Relaxed structures: In0.125Al0.6875Ga0.1875N/In0.25Ga0.75N on GaN(10−10)

Each layer is strained to the substrate's lattice, and an alloy is one quasirandom cell.

A superlattice of the two layers (Al22Ga30In12N64), relaxed in r2SCAN:
128
Lattice="10.362 0 0 0 6.364 0 0 0 22.4856" pbc="T T T"
N 0.481 1.678 0.766
N 0.543 4.684 0.845
Al 3.924 1.585 0.923
N 5.841 1.615 0.937
Al 8.973 1.598 0.87
Al 9.031 4.76 0.906
Al 3.894 4.782 0.973
N 5.783 4.759 1.125
Ga 1.252 3.142 1.749
In 1.312 0.04 1.76
N 3.251 3.167 1.775
N 8.375 3.179 1.79
N 8.378 6.362 1.785
N 3.442 0.019 1.871
Al 6.446 0.021 1.857
Al 6.469 3.167 1.862
Al 8.975 0.022 3.629
N 0.555 3.029 3.563
Ga 3.916 3.145 3.638
Al 9.007 3.148 3.612
Al 3.963 0.026 3.676
N 0.48 0.134 3.669
N 5.866 0.064 3.663
N 5.883 3.117 3.653
Al 1.237 1.571 4.536
N 8.378 1.595 4.546
In 1.291 4.768 4.508
Ga 6.482 4.769 4.539
N 8.459 4.76 4.518
N 3.201 1.548 4.576
Al 6.489 1.591 4.579
N 3.443 4.804 4.564
N 0.547 1.506 6.28
Al 3.93 1.577 6.353
N 5.853 1.583 6.369
Al 9.004 1.577 6.356
Al 3.983 4.783 6.371
N 5.884 4.78 6.408
Al 8.97 4.782 6.375
N 0.469 4.861 6.419
N 3.272 6.358 7.214
Al 6.489 0.009 7.252
N 8.387 0.011 7.275
In 1.319 3.178 7.293
N 3.468 3.183 7.252
Al 6.471 3.174 7.267
N 8.392 3.168 7.267
Ga 1.256 6.36 7.275
N 5.887 6.327 9.031
Al 3.978 3.202 9.075
N 5.877 3.226 9.075
Al 8.983 3.2 9.104
N 0.564 6.243 9.096
Ga 3.925 6.341 9.073
Al 9.02 6.342 9.09
N 0.48 3.302 9.198
N 3.189 4.715 9.947
N 3.426 1.643 9.966
Ga 6.488 1.575 9.977
N 8.464 1.583 10
Al 1.254 4.757 10.018
Al 6.487 4.793 9.959
N 8.375 4.781 9.997
In 1.293 1.595 10.08
N 5.817 4.872 11.693
N 5.867 1.502 11.807
Ga 3.938 1.607 11.848
N 0.654 4.673 11.79
Ga 3.879 4.762 11.796
Ga 9.032 1.609 11.912
Ga 9.079 4.755 11.853
N 0.571 1.7 12.03
N 3.339 0.001 12.688
In 6.445 3.231 12.843
Ga 6.518 6.327 12.766
Ga 1.294 3.213 12.902
N 3.276 3.19 12.865
N 8.551 3.207 12.912
In 1.248 6.328 12.916
N 8.483 6.343 12.867
N 5.994 6.254 14.63
In 3.89 6.345 14.725
N 0.711 3.21 14.787
Ga 3.792 3.202 14.802
Ga 9.137 3.199 14.777
N 5.705 3.296 14.795
Ga 9.055 6.344 14.786
N 0.63 6.348 14.91
In 6.493 1.608 15.737
Ga 6.497 4.757 15.732
Ga 1.254 1.595 15.769
N 8.599 1.605 15.76
N 3.198 1.659 15.816
N 3.176 4.709 15.84
Ga 1.258 4.776 15.806
N 8.442 4.752 15.766
N 0.647 1.491 17.595
N 5.834 4.697 17.564
Ga 3.892 4.768 17.638
Ga 9.047 4.787 17.645
N 0.597 4.881 17.597
Ga 3.846 1.598 17.66
Ga 9.096 1.573 17.657
N 5.761 1.673 17.69
In 1.24 3.196 18.628
N 3.329 3.198 18.56
Ga 6.498 3.18 18.6
N 8.472 3.178 18.633
Ga 1.292 6.358 18.616
N 8.552 0.002 18.67
N 3.261 6.353 18.669
In 6.439 6.36 18.71
Ga 9.127 0.007 20.544
N 5.979 3.107 20.465
N 0.708 6.362 20.5
Ga 3.773 0.012 20.609
N 0.632 3.183 20.627
In 3.869 3.172 20.58
Ga 9.046 3.171 20.556
N 5.693 0.102 20.664
Ga 1.242 1.587 21.503
Ga 6.488 1.598 21.544
N 8.434 1.568 21.525
Ga 1.243 4.774 21.532
N 8.594 4.789 21.546
In 6.487 4.786 21.612
N 3.174 1.505 21.679
N 3.206 4.862 21.686
